Relaxed structures from a DFT study of an O vacancy in amorphous In-Zn oxide (In:Zn = 2:1)

They can include metastable forms and reference structures, such as a clean host or a free molecule. Learned potentials proposed many of the starting structures, and made any amorphous part.

A periodic cell (In48O95Zn24, charge +2), relaxed in r2SCAN:
167
Lattice="12.9793 0 0 0 12.9793 0 0 0 12.9793" pbc="T T T"
O 1.46 9.983 0
O 10.495 5.191 0.062
O 0.693 1.75 0.303
Zn 10.245 3.273 0.372
In 12.619 10.967 0.415
In 7.595 1.341 0.475
In 10.318 8.627 0.527
O 11.1 12.464 0.543
O 4.737 5.624 0.707
In 4.321 7.708 0.653
O 5.615 0.914 0.774
O 8.379 3.187 0.797
O 2.247 7.047 0.764
O 12.029 7.251 0.808
O 9.015 10.466 0.763
Zn 7.616 6.733 0.867
Zn 7.181 9.946 0.892
In 2.71 4.909 1.151
O 6.314 8.222 1.195
In 4.933 11.937 1.156
Zn 2.05 0.594 1.328
O 4.039 9.901 1.291
In 0.293 3.141 1.848
Zn 0.646 7.243 1.942
O 9.234 7.404 1.918
O 11.409 9.883 1.915
O 0.948 11.96 1.897
O 8.69 0.498 2.075
O 11.228 3.706 2.113
In 2.167 10.247 2.089
In 10.751 5.873 2.201
In 9.897 11.745 2.288
Zn 7.766 3.705 2.538
O 0.959 5.127 2.471
O 2.073 2.135 2.613
O 7.299 5.622 2.59
O 3.823 12.965 2.626
In 4.314 2.104 2.741
O 6.479 10.815 2.671
In 5.282 5.608 2.873
O 3.784 4.205 2.96
O 4.061 7.374 2.974
O 6.363 2.314 3.083
O 1.095 8.815 3.136
In 5.174 9.195 3.051
Zn 12.95 12.809 3.365
O 12.586 1.77 3.506
O 12.085 7.003 3.524
In 11.916 9.143 3.786
O 11.483 11.674 3.814
In 7.785 0.981 3.928
In 10.815 2.77 4.014
In 8.4 7.193 3.959
O 3.443 10.268 3.991
O 9.693 5.542 4.088
O 8.728 2.942 4.18
Zn 3.13 12.36 4.24
Zn 2.604 8.095 4.282
O 8.806 11.974 4.259
O 6.577 8.322 4.363
In 0.427 5.627 4.459
In 7.575 10.304 4.55
In 1.421 2.122 4.744
O 9.308 9.045 4.7
O 1.282 12.928 4.823
O 3.686 2.027 4.851
O 5.699 4.9 4.889
O 11.967 4.18 5.089
Zn 7.608 4.389 5.292
In 3.818 4.065 5.444
O 1.705 4.204 5.374
O 1.375 7.152 5.639
In 10.56 12.174 5.556
O 10.584 1.3 5.755
O 3.958 8.166 5.789
O 11.942 9.475 5.827
O 7.688 6.332 5.878
O 7.517 0.887 6.019
In 5.633 6.869 5.95
In 10.409 5.148 6.058
In 4.002 10.251 6.1
O 6.198 10.714 6.109
O 3.494 12.32 6.154
Zn 4.207 1.205 6.496
Zn 0.422 8.595 6.718
In 10.064 9.105 6.753
In 1.379 12.108 6.769
O 0.736 2.19 6.892
O 8.781 3.986 6.918
O 4.101 5.574 6.925
O 10.215 7.006 6.916
O 1.843 10.038 6.934
Zn 2.805 7.009 7.004
Zn 6.604 12.489 6.998
In 8.995 1.919 7.116
O 9.715 11.184 7.094
Zn 12.001 1.429 7.195
Zn 0.698 4.243 7.17
O 3.499 2.822 7.43
O 12.426 12.491 7.508
Zn 8.061 6.993 7.644
O 11.839 4.761 7.811
O 5.968 7.524 7.941
O 5.249 0.627 7.953
O 8.332 8.934 8.013
In 6.364 9.649 8.155
O 4.335 10.37 8.199
O 0.098 7.676 8.429
O 10.711 1.984 8.522
O 6.243 3.67 8.618
In 1.937 2.073 8.686
In 4.141 4.353 8.692
O 1.877 4.777 8.706
In 11.212 6.651 8.7
O 6.957 11.576 8.735
O 2.037 12.885 8.705
Zn 8.007 4.438 8.821
O 8.205 1.013 8.916
O 2.959 7.673 8.885
In 9.027 11.774 8.921
In 2.43 9.69 8.995
In 4.112 12.305 9.169
O 10.593 8.618 9.3
O 8.663 6.292 9.367
Zn 1.369 6.488 9.408
In 6.263 1.784 9.478
In 11.529 3.582 9.637
In 12.754 12.32 9.602
O 0.589 10.38 9.658
In 4.898 7.372 9.841
O 0.333 2.483 10.047
O 9.246 3.684 10.191
In 8.575 8.55 10.198
O 10.637 12.515 10.156
O 6.288 8.914 10.264
O 3.194 2.241 10.385
O 4.588 5.425 10.411
In 12.316 8.939 10.358
In 9.554 1.544 10.478
O 11.401 5.525 10.481
O 5.407 0.147 10.621
O 3.364 10.853 10.581
O 8.556 10.647 10.672
Zn 6.93 11.908 11.037
O 0.599 7.356 11.098
In 9.185 5.54 11.396
O 6.146 2.633 11.499
Zn 4.919 9.908 11.454
O 3.885 8.232 11.637
O 0.291 12.401 11.63
In 1.646 2.885 11.717
O 8.373 0.257 11.802
O 10.975 2.243 11.854
O 9.267 7.673 11.937
Zn 2.109 11.605 11.853
O 11.369 9.902 12.013
In 9.85 11.561 12.029
In 4.42 1.455 12.061
In 5.59 4.549 12.055
Zn 1.929 8.24 12.191
O 7.286 5.704 12.251
In 12.426 5.893 12.277
Zn 12.166 0.864 12.464
O 6.07 10.987 12.576
O 0.888 4.493 12.818
O 3.218 12.826 12.892
O 3.461 3.219 12.962

A periodic cell (In48O95Zn24, charge +2), relaxed in HSE06:
167
Lattice="12.9793 0 0 0 12.9793 0 0 0 12.9793" pbc="T T T"
O 1.44 9.982 0.009
O 10.508 5.188 0.054
O 3.324 3.019 0.182
O 0.611 1.739 0.38
Zn 10.225 3.282 0.375
In 12.617 10.971 0.449
In 7.625 1.294 0.491
In 10.337 8.622 0.543
O 11.077 12.428 0.542
O 4.734 5.548 0.646
In 4.33 7.644 0.621
O 5.666 0.839 0.695
O 2.272 6.996 0.74
O 8.353 3.155 0.767
O 12.038 7.235 0.795
O 9.016 10.455 0.777
Zn 7.648 6.749 0.86
Zn 7.167 9.938 0.875
In 2.709 4.855 1.131
In 4.91 11.927 1.136
O 6.297 8.197 1.157
Zn 2.04 0.599 1.338
O 4.021 9.887 1.27
In 0.278 3.118 1.924
Zn 0.672 7.18 1.909
O 9.258 7.399 1.932
O 11.427 9.868 1.941
O 0.94 11.944 1.942
O 8.705 0.52 2.103
O 11.215 3.712 2.13
In 2.166 10.239 2.076
In 10.749 5.861 2.203
In 9.867 11.752 2.273
Zn 7.736 3.686 2.498
O 0.978 5.088 2.477
O 3.846 0.005 2.624
O 7.292 5.612 2.564
O 6.441 10.777 2.643
O 2.032 2.099 2.695
In 4.254 2.12 2.751
In 5.286 5.596 2.842
O 4.064 7.344 2.93
O 6.317 2.293 3.048
O 3.78 4.218 2.969
In 5.141 9.17 3.002
O 1.122 8.773 3.091
Zn 12.929 12.822 3.412
O 12.109 6.951 3.497
O 12.559 1.797 3.575
In 11.994 9.062 3.739
O 11.378 11.788 3.792
In 7.742 1.014 3.918
In 8.381 7.189 3.948
In 10.793 2.803 4.039
O 3.435 10.257 3.973
O 9.684 5.565 4.103
O 8.707 2.955 4.152
O 8.681 11.96 4.217
Zn 3.111 12.361 4.221
Zn 2.619 8.079 4.268
O 6.537 8.29 4.31
In 0.44 5.602 4.459
In 7.497 10.275 4.509
O 9.214 9.047 4.703
In 1.409 2.118 4.803
O 3.684 2.063 4.884
O 5.703 4.929 4.86
O 1.273 12.932 4.863
O 11.941 4.215 5.093
Zn 7.626 4.423 5.28
In 3.819 4.093 5.4
O 1.708 4.199 5.387
In 10.359 12.254 5.475
O 1.386 7.14 5.615
O 11.937 9.385 5.75
O 10.57 1.328 5.789
O 3.961 8.177 5.771
O 7.688 6.359 5.879
In 5.64 6.887 5.926
O 7.599 0.87 6.012
In 10.41 5.189 6.07
In 4.005 10.255 6.089
O 6.191 10.706 6.095
O 3.514 12.318 6.122
Zn 4.172 1.217 6.53
Zn 0.439 8.606 6.696
In 10.047 9.12 6.666
In 1.422 12.136 6.808
O 0.738 2.203 6.939
O 8.797 4.008 6.912
O 4.122 5.575 6.885
O 10.22 7.033 6.945
O 1.846 10.062 6.943
Zn 2.818 7.008 6.992
Zn 6.619 12.498 6.973
O 9.828 11.196 7.097
Zn 12.005 1.398 7.225
In 9 1.954 7.15
Zn 0.736 4.247 7.211
O 3.482 2.813 7.502
Zn 8.076 7.036 7.645
O 12.523 12.523 7.624
O 11.855 4.794 7.813
O 5.28 0.627 7.936
O 5.976 7.569 7.899
O 8.378 8.979 8.021
In 6.389 9.667 8.143
O 4.355 10.384 8.183
O 0.137 7.712 8.42
O 10.711 1.997 8.54
O 6.248 3.671 8.604
In 1.939 2.059 8.748
In 4.159 4.388 8.655
O 1.929 4.855 8.682
In 11.288 6.689 8.684
O 7.001 11.584 8.695
O 2.149 12.901 8.694
Zn 8.002 4.455 8.834
O 8.204 1.047 8.93
O 2.985 7.714 8.865
In 9.048 11.731 8.909
In 2.443 9.719 8.984
In 4.16 12.298 9.164
O 8.58 6.321 9.395
Zn 1.405 6.536 9.424
O 10.619 8.567 9.394
In 6.255 1.794 9.462
In 11.518 3.612 9.613
O 0.615 10.369 9.716
In 12.726 12.276 9.658
In 4.909 7.404 9.797
O 0.324 2.555 10.057
O 9.271 3.707 10.185
In 8.586 8.541 10.207
O 6.294 8.918 10.235
O 10.62 12.486 10.156
O 4.653 5.458 10.356
In 12.332 8.942 10.408
In 9.561 1.544 10.47
O 3.116 2.211 10.488
O 11.406 5.551 10.469
O 5.419 0.167 10.608
O 3.379 10.85 10.569
O 8.556 10.638 10.667
O 0.604 7.36 11.108
Zn 6.94 11.937 11.066
In 9.236 5.575 11.371
Zn 4.921 9.891 11.447
O 6.056 2.676 11.451
O 3.897 8.211 11.631
O 0.288 12.419 11.648
O 8.394 0.247 11.806
In 1.581 2.823 11.789
Zn 2.113 11.591 11.847
O 10.935 2.214 11.874
In 5.693 4.607 11.977
O 9.258 7.696 11.968
O 11.382 9.909 12.045
In 9.845 11.533 12.023
In 4.405 1.459 12.08
O 7.359 5.711 12.248
Zn 1.943 8.238 12.205
In 12.435 5.876 12.27
Zn 12.115 0.848 12.505
O 6.063 10.973 12.566
O 0.898 4.498 12.8
O 3.206 12.806 12.91

A periodic cell (In48O95Zn24), relaxed in r2SCAN:
167
Lattice="12.9793 0 0 0 12.9793 0 0 0 12.9793" pbc="T T T"
O 10.543 5.143 0.051
In 7.447 1.591 0.266
O 0.526 1.817 0.435
Zn 10.363 3.239 0.417
In 12.571 11.014 0.449
In 4.285 7.641 0.567
In 10.288 8.641 0.567
O 10.949 12.519 0.562
In 2.525 5.062 0.744
O 4.618 5.606 0.694
O 2.121 7.145 0.654
O 12.024 7.257 0.743
Zn 7.612 6.733 0.831
Zn 7.149 9.938 0.796
O 9.003 10.459 0.789
O 5.39 1.329 0.918
O 6.319 8.195 1.046
O 8.56 3.096 1.082
O 4.003 9.651 1.142
Zn 2.062 0.594 1.308
O 7.738 0.125 1.774
O 11.518 9.8 1.84
In 5.652 12.331 1.758
O 9.253 7.324 1.933
Zn 0.605 7.555 1.875
O 0.799 12.055 1.87
In 0.437 3.125 1.99
O 11.358 3.715 2.137
In 2.343 10.529 2.054
In 10.837 5.872 2.162
In 9.668 12.063 2.232
O 3.511 12.348 2.154
O 1.246 5.003 2.467
O 2.349 2.114 2.586
O 7.104 5.726 2.581
Zn 8.165 4.071 2.685
O 6.465 10.578 2.671
In 4.496 2.362 2.792
In 5.09 5.239 2.835
In 5.138 8.988 2.926
O 4.006 7.162 2.971
O 1.175 9.028 3.074
O 9.787 1 3.419
O 12.204 7.017 3.409
Zn 12.923 12.74 3.491
O 5.506 0.561 3.626
O 12.814 1.784 3.578
In 12.039 9.388 3.748
In 7.626 0.91 3.875
O 9.548 5.264 3.895
In 8.288 7.064 3.899
O 11.395 11.629 3.875
In 10.94 2.625 3.971
O 3.606 10.152 3.971
O 8.572 11.788 4.051
Zn 3.589 12.502 4.084
O 7.586 2.988 4.171
Zn 2.638 8.153 4.234
In 0.48 5.662 4.39
O 6.485 8.229 4.367
In 7.485 10.139 4.545
O 9.201 8.882 4.639
In 1.563 2.081 4.78
O 1.428 12.906 4.778
O 3.714 2.23 4.923
O 11.919 4.262 5.004
O 5.386 5.005 4.969
In 10.106 12.541 5.301
O 1.669 4.242 5.393
Zn 7.278 4.33 5.484
O 1.425 7.173 5.597
O 3.927 8.188 5.847
O 12.004 9.29 5.77
O 10.738 1.531 5.896
In 3.707 4.147 5.867
O 7.637 6.245 5.866
O 8.065 0.576 6.026
In 10.303 5.099 5.986
In 5.582 6.914 5.96
O 3.655 12.344 6.015
In 4.076 10.267 6.075
O 6.269 10.687 6.186
Zn 4.302 1.215 6.449
In 10.083 9.122 6.53
Zn 0.503 8.596 6.726
In 1.522 12.152 6.723
O 0.813 2.225 6.909
O 8.712 3.982 6.941
O 10.137 6.984 6.858
O 9.902 11.223 6.927
O 1.894 10.077 6.968
Zn 6.81 12.491 7.028
Zn 2.789 7.086 7.053
In 9.114 1.966 7.229
Zn 0.585 4.254 7.171
O 4.095 5.674 7.243
Zn 12.104 1.398 7.262
O 3.6 2.825 7.52
Zn 8.082 7.072 7.603
O 12.644 12.548 7.617
O 11.729 4.708 7.802
O 5.417 0.647 7.859
O 6.057 7.59 7.903
O 8.457 9.097 7.99
In 6.406 9.674 8.208
O 4.375 10.399 8.226
O 0.031 7.69 8.408
O 2.318 12.924 8.595
O 10.805 1.906 8.651
In 1.993 2.04 8.681
O 1.76 4.818 8.707
In 11.152 6.641 8.656
O 6.163 3.821 8.783
In 9.136 11.27 8.831
O 7.057 11.603 8.806
O 8.125 1.225 8.907
Zn 7.982 4.47 8.865
O 2.92 7.782 8.927
In 3.994 4.356 8.972
In 2.46 9.819 9.056
In 4.275 12.325 9.145
O 8.669 6.323 9.354
Zn 1.337 6.554 9.405
O 10.545 8.552 9.433
In 6.239 1.88 9.454
In 12.603 12.333 9.638
In 11.567 3.543 9.723
O 0.592 10.439 9.732
In 4.878 7.51 9.86
O 0.384 2.342 10.054
O 10.505 12.371 10.079
O 3.369 2.539 10.236
O 9.247 3.692 10.186
O 6.417 8.846 10.247
In 8.524 8.428 10.289
In 9.524 1.469 10.427
O 11.404 5.526 10.448
In 12.299 8.968 10.364
O 5.446 0.249 10.623
O 4.517 5.602 10.55
O 8.515 10.541 10.746
O 3.354 11.029 10.654
Zn 6.933 11.889 11.045
O 0.61 7.438 11.088
In 9.202 5.476 11.417
O 6.271 2.649 11.606
O 3.856 8.392 11.603
O 0.065 12.459 11.644
Zn 1.956 11.84 11.733
O 8.345 0.294 11.788
O 10.94 2.263 11.788
In 1.65 2.632 11.758
In 4.423 1.549 12.029
O 11.342 9.924 12.025
In 9.791 11.537 12.034
In 5.521 4.565 12.06
O 9.197 7.586 12.055
Zn 4.51 10.217 12.093
In 12.437 5.931 12.213
Zn 1.903 8.451 12.154
O 7.313 5.54 12.316
O 2.632 0.583 12.357
Zn 12.054 0.911 12.577
O 0.862 4.476 12.555
O 6.025 11.239 12.733
O 3.452 3.395 12.777
O 1.497 10.205 12.917

A periodic cell (In48O95Zn24), relaxed in HSE06:
167
Lattice="12.9793 0 0 0 12.9793 0 0 0 12.9793" pbc="T T T"
O 10.54 5.138 0.052
In 7.427 1.593 0.255
O 0.519 1.835 0.424
Zn 10.35 3.237 0.421
In 12.571 11.011 0.461
In 4.277 7.626 0.579
In 10.285 8.639 0.576
O 10.944 12.501 0.56
In 2.514 5.062 0.747
O 4.606 5.596 0.671
O 2.114 7.14 0.675
O 12.005 7.258 0.721
Zn 7.611 6.743 0.833
Zn 7.14 9.949 0.799
O 9.005 10.464 0.795
O 5.383 1.319 0.897
O 6.307 8.199 1.042
O 8.542 3.079 1.075
O 3.986 9.631 1.141
Zn 2.074 0.585 1.298
O 7.731 0.143 1.775
O 11.536 9.78 1.836
In 5.652 12.346 1.756
O 9.26 7.319 1.938
Zn 0.576 7.578 1.867
O 0.805 12.049 1.877
In 0.442 3.097 2.002
O 11.361 3.705 2.147
In 2.353 10.527 2.064
In 10.837 5.865 2.165
In 9.641 12.095 2.215
O 3.525 12.323 2.169
O 1.29 4.931 2.484
O 2.355 2.068 2.602
O 7.098 5.724 2.58
Zn 8.15 4.066 2.672
O 6.442 10.588 2.67
In 4.479 2.385 2.783
In 5.091 5.235 2.828
In 5.139 8.979 2.913
O 4.019 7.149 2.955
O 1.164 9.051 3.07
O 9.791 1.001 3.422
O 12.244 6.964 3.371
Zn 12.943 12.748 3.503
O 5.514 0.598 3.603
O 12.827 1.793 3.597
In 12.077 9.453 3.742
In 7.631 0.924 3.875
O 9.547 5.292 3.904
In 8.277 7.061 3.895
O 11.413 11.633 3.889
In 10.955 2.612 3.981
O 3.603 10.094 3.968
O 8.575 11.783 4.035
Zn 3.618 12.574 4.081
O 7.612 2.988 4.174
Zn 2.649 8.155 4.237
O 6.48 8.229 4.348
In 0.493 5.634 4.379
In 7.469 10.143 4.526
O 9.154 8.879 4.648
In 1.56 2.09 4.808
O 1.413 12.931 4.825
O 3.701 2.223 4.938
O 11.898 4.262 5.003
O 5.373 5.01 4.963
In 10.094 12.525 5.294
O 1.674 4.239 5.402
Zn 7.28 4.336 5.474
O 1.438 7.159 5.583
O 11.985 9.24 5.738
O 10.741 1.495 5.901
In 3.711 4.14 5.869
O 7.628 6.249 5.865
O 3.942 8.189 5.862
O 8.074 0.572 6.019
In 10.299 5.11 5.984
In 5.585 6.915 5.953
O 3.668 12.329 5.989
In 4.087 10.264 6.059
O 6.276 10.679 6.175
Zn 4.269 1.21 6.486
In 10.068 9.113 6.499
Zn 0.498 8.583 6.707
In 1.544 12.153 6.738
O 0.808 2.242 6.936
O 8.729 3.973 6.933
O 10.132 6.983 6.871
O 9.924 11.206 6.924
O 1.89 10.085 6.968
Zn 6.813 12.489 7.025
Zn 2.808 7.071 7.052
In 9.123 1.961 7.22
Zn 0.601 4.267 7.201
O 4.115 5.662 7.234
Zn 12.107 1.385 7.276
O 3.589 2.834 7.529
Zn 8.075 7.075 7.613
O 12.686 12.555 7.656
O 11.731 4.724 7.807
O 5.424 0.64 7.865
O 6.059 7.608 7.885
O 8.474 9.108 7.999
In 6.412 9.675 8.2
O 4.383 10.412 8.212
O 0.031 7.691 8.399
O 2.376 12.954 8.559
O 10.799 1.912 8.656
In 1.987 2.044 8.699
O 1.792 4.868 8.694
In 11.169 6.65 8.652
O 6.16 3.807 8.795
In 9.138 11.219 8.823
O 7.08 11.595 8.793
O 8.124 1.275 8.908
Zn 7.986 4.453 8.875
O 2.935 7.803 8.926
In 3.997 4.363 8.966
In 2.464 9.827 9.037
In 4.291 12.318 9.148
O 8.634 6.324 9.371
Zn 1.345 6.585 9.417
In 6.231 1.877 9.452
O 10.549 8.523 9.473
In 12.558 12.261 9.644
In 11.548 3.56 9.708
O 0.588 10.407 9.729
In 4.878 7.52 9.858
O 0.39 2.426 10.055
O 10.482 12.342 10.065
O 3.349 2.564 10.243
O 9.265 3.704 10.197
O 6.421 8.836 10.223
In 8.519 8.418 10.3
In 9.523 1.469 10.422
O 11.402 5.535 10.444
In 12.293 8.957 10.389
O 4.557 5.607 10.525
O 5.437 0.264 10.619
O 3.347 11.021 10.638
O 8.516 10.531 10.75
O 0.603 7.448 11.098
Zn 6.937 11.903 11.057
In 9.208 5.488 11.418
O 6.241 2.665 11.612
O 3.863 8.374 11.617
O 0.055 12.452 11.624
Zn 1.951 11.84 11.726
O 8.344 0.301 11.787
O 10.913 2.235 11.797
In 1.634 2.668 11.761
In 4.4 1.573 12.025
In 5.543 4.589 12.045
O 11.344 9.931 12.035
In 9.788 11.524 12.033
O 9.189 7.595 12.065
Zn 4.494 10.208 12.104
In 12.423 5.93 12.209
Zn 1.907 8.447 12.175
O 7.33 5.537 12.322
O 2.63 0.58 12.353
O 0.865 4.512 12.543
Zn 12.058 0.903 12.568
O 6.014 11.24 12.734
O 3.409 3.384 12.796
O 1.49 10.213 12.923

A periodic cell (In48O95Zn24), relaxed in r2SCAN:
167
Lattice="12.9793 0 0 0 12.9793 0 0 0 12.9793" pbc="T T T"
In 7.375 1.632 0.221
Zn 10.251 3.277 0.221
In 12.511 10.927 0.384
O 10.911 12.45 0.417
O 0.213 1.773 0.533
In 4.249 7.658 0.613
In 10.287 8.694 0.647
O 4.713 5.617 0.685
O 2.191 7.029 0.684
O 12.017 7.297 0.803
Zn 7.119 9.898 0.827
O 8.938 10.457 0.77
O 5.313 1.35 0.88
Zn 7.665 6.791 0.853
O 8.478 3.147 0.956
In 2.655 4.933 1.073
O 6.302 8.176 1.151
O 4.049 9.682 1.204
Zn 1.739 0.557 1.265
In 5.656 12.29 1.648
O 7.807 0.182 1.804
O 0.735 11.94 1.874
In 0.182 3.343 1.963
O 11.041 3.668 2.039
Zn 0.686 7.24 1.965
O 9.293 7.359 2.007
O 11.34 10.008 2.039
In 2.323 10.487 2.023
In 10.835 5.871 2.11
In 9.684 11.952 2.118
O 3.466 12.508 2.105
O 1.903 2.062 2.575
O 1.063 5.221 2.554
O 7.314 5.636 2.619
In 4.061 1.943 2.661
Zn 8.354 3.995 2.713
O 3.885 4.03 2.76
In 5.301 5.502 2.844
O 6.565 10.645 2.769
O 4.073 7.23 2.997
O 1.207 8.894 3.041
In 5.182 9.082 2.988
O 11.004 0.267 3.247
O 5.511 0.479 3.55
O 12.12 6.924 3.465
Zn 12.813 12.425 3.49
In 10.738 2.261 3.827
In 12.098 9.122 3.844
In 7.585 0.724 3.912
O 8.673 2.531 3.919
O 3.637 10.281 3.933
O 9.671 5.359 3.983
In 8.34 7.089 3.963
Zn 3.83 12.336 4.018
O 12.593 3.15 4.084
O 8.816 11.856 4.091
Zn 2.607 8.028 4.197
O 6.532 8.206 4.373
In 0.293 5.589 4.61
In 7.639 10.196 4.701
O 12.15 11.054 4.709
O 3.572 2.055 4.778
In 1.363 2.213 4.809
O 0.846 0.247 4.926
O 5.664 4.829 4.928
O 9.176 8.798 4.934
O 1.745 4.279 5.397
In 10.554 12.166 5.379
In 3.794 4.072 5.488
O 1.453 7.144 5.58
O 3.928 8.22 5.763
O 11.858 8.547 5.827
O 10.639 1.264 5.862
O 3.366 12.314 5.873
O 7.609 0.819 5.997
In 10.011 5.326 6.007
In 5.624 6.986 5.955
O 7.685 6.279 6.075
In 3.939 10.276 6.084
O 6.199 10.698 6.164
Zn 4.076 1.138 6.411
Zn 6.931 4.392 6.378
O 12.1 5.099 6.436
In 1.269 12.108 6.621
Zn 0.49 8.498 6.769
O 9.46 11.066 6.765
O 4.157 5.649 6.945
In 10.187 9.006 6.894
O 8.757 3.944 6.999
Zn 2.813 7.035 6.971
O 1.763 10.052 6.976
In 9.028 1.881 7.11
O 0.698 2.292 7.074
Zn 6.726 12.515 7.06
Zn 0.823 4.261 7.189
Zn 12.037 1.34 7.314
O 3.501 2.873 7.291
O 10.039 6.85 7.454
O 12.415 12.425 7.602
O 5.224 0.585 7.817
Zn 8.015 7.062 7.876
O 5.942 7.698 7.933
In 6.336 9.761 8.196
O 4.289 10.438 8.187
O 6.225 3.862 8.266
O 8.39 9 8.39
O 0.017 7.549 8.464
O 2.226 12.897 8.474
O 10.705 1.985 8.595
In 11.616 5.978 8.558
In 2.054 2.004 8.71
In 4.05 4.39 8.702
O 1.896 4.896 8.678
O 2.932 7.765 8.827
O 7.095 11.646 8.773
O 7.944 1.502 8.875
O 10.994 9.905 8.886
In 9.158 11.095 8.86
Zn 7.947 4.401 9.024
In 2.407 9.791 9.045
In 4.137 12.336 9.165
In 5.964 1.94 9.333
Zn 1.469 6.569 9.5
In 12.266 11.702 9.533
O 7.969 6.398 9.704
In 11.626 3.432 9.84
In 4.796 7.5 9.836
O 3.823 2.454 9.918
O 0.624 10.125 9.961
O 0.571 2.422 10.149
O 10.314 12.452 10.078
In 12.079 8.655 10.244
In 9.392 1.498 10.343
O 9.281 3.86 10.269
O 6.027 9.113 10.338
O 4.653 5.523 10.354
O 11.064 6.749 10.544
In 8.025 8.473 10.544
O 5.375 0.218 10.628
O 3.308 11.018 10.651
O 8.339 10.545 10.825
Zn 6.882 11.975 11.011
O 0.709 7.337 11.121
In 9.173 5.723 11.388
O 6.197 2.699 11.522
O 12.925 12.308 11.5
O 10.927 2.256 11.64
O 3.791 8.32 11.624
Zn 1.843 11.816 11.644
O 8.267 0.346 11.779
Zn 4.646 10.116 11.853
In 4.322 1.595 11.955
In 1.435 2.657 11.994
In 5.574 4.641 12.012
O 11.26 9.8 11.995
In 9.713 11.512 11.979
In 12.415 6.01 12.178
Zn 1.855 8.421 12.224
O 2.473 0.644 12.321
O 8.896 7.772 12.262
Zn 11.984 0.803 12.371
O 7.356 5.527 12.428
O 3.306 3.398 12.676
O 6.013 11.213 12.754
O 0.695 4.463 12.906
O 10.572 5.183 12.885
O 1.473 10.177 12.957

A periodic cell (In48O95Zn24), relaxed in HSE06:
167
Lattice="12.9793 0 0 0 12.9793 0 0 0 12.9793" pbc="T T T"
In 7.35 1.632 0.209
Zn 10.248 3.294 0.211
In 12.508 10.914 0.399
O 10.897 12.426 0.413
O 0.195 1.781 0.545
In 4.251 7.641 0.611
O 4.718 5.613 0.662
O 2.201 7.009 0.687
In 10.291 8.681 0.65
O 12.012 7.271 0.814
Zn 7.113 9.909 0.831
O 8.944 10.456 0.786
O 5.298 1.343 0.868
O 8.476 3.117 0.941
Zn 7.666 6.795 0.858
In 2.658 4.922 1.063
O 6.298 8.178 1.141
O 4.029 9.647 1.212
Zn 1.738 0.552 1.264
In 5.638 12.299 1.64
O 7.779 0.194 1.804
O 0.734 11.934 1.882
In 0.178 3.341 1.975
O 11.037 3.7 2.049
Zn 0.692 7.228 1.961
O 9.295 7.346 2.011
O 11.375 9.952 2.012
In 2.319 10.479 2.014
In 10.841 5.878 2.128
In 9.632 11.993 2.094
O 3.474 12.46 2.101
O 1.922 2.043 2.571
O 1.071 5.198 2.564
O 7.301 5.623 2.63
In 4.061 1.955 2.675
O 3.906 4.021 2.701
Zn 8.348 3.982 2.685
In 5.293 5.498 2.85
O 6.532 10.649 2.765
O 4.082 7.22 2.999
O 1.215 8.893 3.037
In 5.175 9.071 2.973
O 10.966 0.259 3.228
O 5.5 0.502 3.538
O 12.139 6.923 3.47
Zn 12.799 12.427 3.501
In 10.726 2.239 3.818
In 12.12 9.127 3.829
In 7.565 0.73 3.915
O 8.675 2.515 3.891
O 3.64 10.251 3.947
O 9.668 5.388 4.004
In 8.329 7.08 3.967
Zn 3.835 12.312 4.01
O 12.592 3.055 4.052
O 8.772 11.848 4.072
Zn 2.628 8.064 4.208
O 6.523 8.196 4.354
In 0.33 5.629 4.619
In 7.608 10.18 4.679
O 12.079 11.057 4.667
O 3.566 2.075 4.79
In 1.368 2.195 4.803
O 0.859 0.227 4.945
O 5.626 4.829 4.931
O 9.129 8.792 4.953
In 10.497 12.157 5.34
O 1.738 4.27 5.381
In 3.78 4.076 5.529
O 1.472 7.166 5.591
O 3.945 8.232 5.783
O 11.861 8.584 5.813
O 10.626 1.234 5.862
O 3.39 12.309 5.867
O 7.632 0.812 5.993
In 10.033 5.317 6.007
In 5.624 6.998 5.963
O 7.651 6.281 6.089
In 3.957 10.281 6.094
O 6.21 10.69 6.165
Zn 4.062 1.139 6.431
Zn 6.921 4.404 6.385
O 12.111 5.108 6.395
In 1.309 12.132 6.653
Zn 0.48 8.509 6.776
O 9.497 11.063 6.782
In 10.186 9.009 6.872
O 8.766 3.939 6.969
O 4.17 5.654 6.963
Zn 2.834 7.046 6.985
O 1.774 10.072 6.988
In 9.031 1.883 7.114
O 0.698 2.291 7.084
Zn 6.734 12.516 7.063
Zn 0.811 4.257 7.182
Zn 12.039 1.312 7.308
O 3.504 2.883 7.308
O 10.049 6.85 7.433
O 12.486 12.432 7.662
O 5.242 0.595 7.823
Zn 8.021 7.074 7.874
O 5.935 7.723 7.936
In 6.343 9.769 8.204
O 4.301 10.458 8.191
O 6.231 3.862 8.276
O 8.392 9.004 8.396
O 0.008 7.54 8.464
O 2.288 12.951 8.454
O 10.701 1.97 8.591
In 11.604 5.983 8.567
In 2.05 2.033 8.723
In 4.055 4.399 8.715
O 1.908 4.91 8.663
O 2.931 7.788 8.841
O 7.118 11.641 8.769
O 7.95 1.543 8.887
O 10.997 9.894 8.902
In 9.166 11.072 8.864
Zn 7.966 4.391 9.023
In 2.415 9.809 9.043
In 4.157 12.348 9.17
In 5.962 1.948 9.336
Zn 1.467 6.577 9.499
In 12.257 11.678 9.552
O 7.99 6.408 9.702
In 11.603 3.426 9.823
In 4.793 7.513 9.83
O 3.832 2.474 9.913
O 0.628 10.113 9.951
O 10.305 12.429 10.084
O 0.574 2.462 10.154
In 12.088 8.648 10.246
In 9.4 1.472 10.342
O 9.306 3.875 10.266
O 4.685 5.541 10.344
O 6.032 9.104 10.335
O 11.079 6.755 10.546
In 8.022 8.473 10.543
O 5.373 0.24 10.631
O 3.304 11.029 10.639
O 8.338 10.54 10.831
Zn 6.89 11.993 11.029
O 0.704 7.331 11.131
In 9.19 5.737 11.378
O 6.174 2.721 11.537
O 12.914 12.296 11.504
O 10.921 2.243 11.627
O 3.801 8.314 11.631
Zn 1.838 11.82 11.651
O 8.266 0.356 11.784
Zn 4.638 10.114 11.848
In 4.3 1.625 11.952
In 1.399 2.661 12.009
In 5.612 4.676 11.997
O 11.265 9.791 12.002
In 9.727 11.473 11.975
In 12.411 6.01 12.186
Zn 1.862 8.412 12.23
O 2.465 0.652 12.319
O 8.906 7.787 12.251
Zn 11.971 0.792 12.386
O 7.386 5.534 12.424
O 3.254 3.391 12.669
O 5.998 11.215 12.76
O 0.674 4.466 12.915
O 10.572 5.188 12.867
O 1.465 10.175 12.961
